Relaxed structures: Mo0.5W0.5S2 on SnSe2

In the stack, the two sheets are strained by up to about 3% to share a cell.

The stack (Mo14S56Se38Sn19W14), relaxed in r2SCAN+rVV10:
141
Lattice="16.7247 0 0 8.3627 14.4833 0 0 0 23.7155" pbc="T T F"
Se 14.524 0.254 7.004
Se 7.921 1.016 7.003
Se 1.321 1.778 7.004
Se 11.442 2.541 7.004
Se 4.843 3.303 7.003
Se 14.964 4.066 7.002
Se 8.362 4.827 7.004
Se 18.485 5.589 7.003
Se 11.885 6.352 7.003
Se 5.282 7.116 7.004
Se 15.404 7.876 7.003
Se 8.803 8.638 7.004
Se 18.925 9.402 7.004
Se 12.324 10.164 7.003
Se 22.447 10.926 7.001
Se 15.844 11.689 7.004
Se 9.242 12.45 7.004
Se 19.367 13.212 7.003
Se 12.764 13.976 7.002
Sn 0 -0.001 8.576
Sn 10.123 0.762 8.578
Sn 3.523 1.524 8.578
Sn 13.643 2.288 8.578
Sn 7.042 3.047 8.578
Sn 17.165 3.812 8.577
Sn 10.564 4.574 8.578
Sn 3.961 5.336 8.578
Sn 14.084 6.098 8.578
Sn 7.481 6.862 8.577
Sn 17.604 7.621 8.578
Sn 11.004 8.386 8.578
Sn 21.126 9.148 8.578
Sn 14.524 9.91 8.578
Sn 7.921 10.671 8.578
Sn 18.047 11.435 8.577
Sn 11.443 12.196 8.578
Sn 21.567 12.958 8.578
Sn 14.963 13.722 8.578
Se 15.846 2.037 10.15
Se 9.686 6.604 10.15
Se 16.721 9.655 10.149
Se 12.323 0.509 10.157
Se 5.722 1.27 10.159
Se 9.239 2.793 10.155
Se 2.644 3.556 10.156
Se 12.766 4.318 10.158
Se 6.158 5.085 10.153
Se 16.283 5.846 10.158
Se 19.805 7.366 10.157
Se 13.201 8.131 10.157
Se 6.605 8.897 10.157
Se 10.124 10.419 10.157
Se 20.248 11.174 10.156
Se 13.645 11.946 10.156
Se 23.761 12.706 10.156
Se 17.171 13.47 10.154
Se 10.563 14.223 10.152
S 2.102 0.52 13.599
S 10.461 0.515 13.587
S 7.481 1.549 13.59
S 15.838 1.545 13.601
S 4.489 2.585 13.587
S 12.856 2.584 13.589
S 9.868 3.622 13.595
S 18.228 3.619 13.595
S 6.887 4.651 13.599
S 15.239 4.65 13.588
S 3.892 5.686 13.588
S 12.258 5.691 13.592
S 9.264 6.722 13.601
S 17.635 6.723 13.59
S 6.283 7.754 13.594
S 14.647 7.755 13.588
S 11.66 8.791 13.591
S 20.02 8.794 13.59
S 8.668 9.824 13.588
S 17.039 9.827 13.603
S 14.049 10.856 13.593
S 22.413 10.861 13.588
S 11.065 11.897 13.59
S 19.419 11.897 13.594
S 8.077 12.929 13.594
S 16.436 12.926 13.599
S 13.448 13.963 13.586
S 21.817 13.962 13.59
Mo 0.305 0.169 15.161
W 8.678 0.171 15.155
Mo 5.68 1.204 15.153
W 14.053 1.204 15.157
W 2.705 2.242 15.157
Mo 11.057 2.238 15.155
W 8.083 3.274 15.157
Mo 16.431 3.272 15.158
Mo 5.084 4.307 15.155
W 13.456 4.309 15.154
Mo 10.459 5.343 15.159
W 18.832 5.344 15.155
W 7.482 6.378 15.16
Mo 15.836 6.376 15.154
Mo 4.485 7.41 15.155
W 12.861 7.414 15.154
Mo 9.861 8.446 15.157
W 18.236 8.447 15.157
W 6.886 9.481 15.154
Mo 15.239 9.479 15.158
W 12.262 10.516 15.155
Mo 20.614 10.515 15.155
Mo 9.265 11.548 15.155
W 17.638 11.551 15.16
Mo 14.639 12.582 15.157
W 23.014 12.585 15.155
W 11.664 13.621 15.155
Mo 20.016 13.619 15.155
S 2.105 0.516 16.721
S 10.463 0.515 16.72
S 7.479 1.549 16.718
S 15.837 1.548 16.722
S 4.49 2.584 16.721
S 12.855 2.585 16.719
S 9.866 3.618 16.721
S 18.231 3.619 16.719
S 6.883 4.653 16.72
S 15.24 4.653 16.72
S 3.891 5.687 16.72
S 12.259 5.689 16.718
S 9.267 6.722 16.723
S 17.634 6.722 16.719
S 6.284 7.758 16.72
S 14.644 7.755 16.721
S 11.661 8.791 16.718
S 20.02 8.791 16.72
S 8.67 9.826 16.721
S 17.037 9.826 16.722
S 14.046 10.859 16.721
S 22.413 10.86 16.717
S 11.064 11.895 16.718
S 19.423 11.895 16.721
S 8.073 12.928 16.721
S 16.438 12.93 16.72
S 13.448 13.963 16.72
S 21.815 13.963 16.719
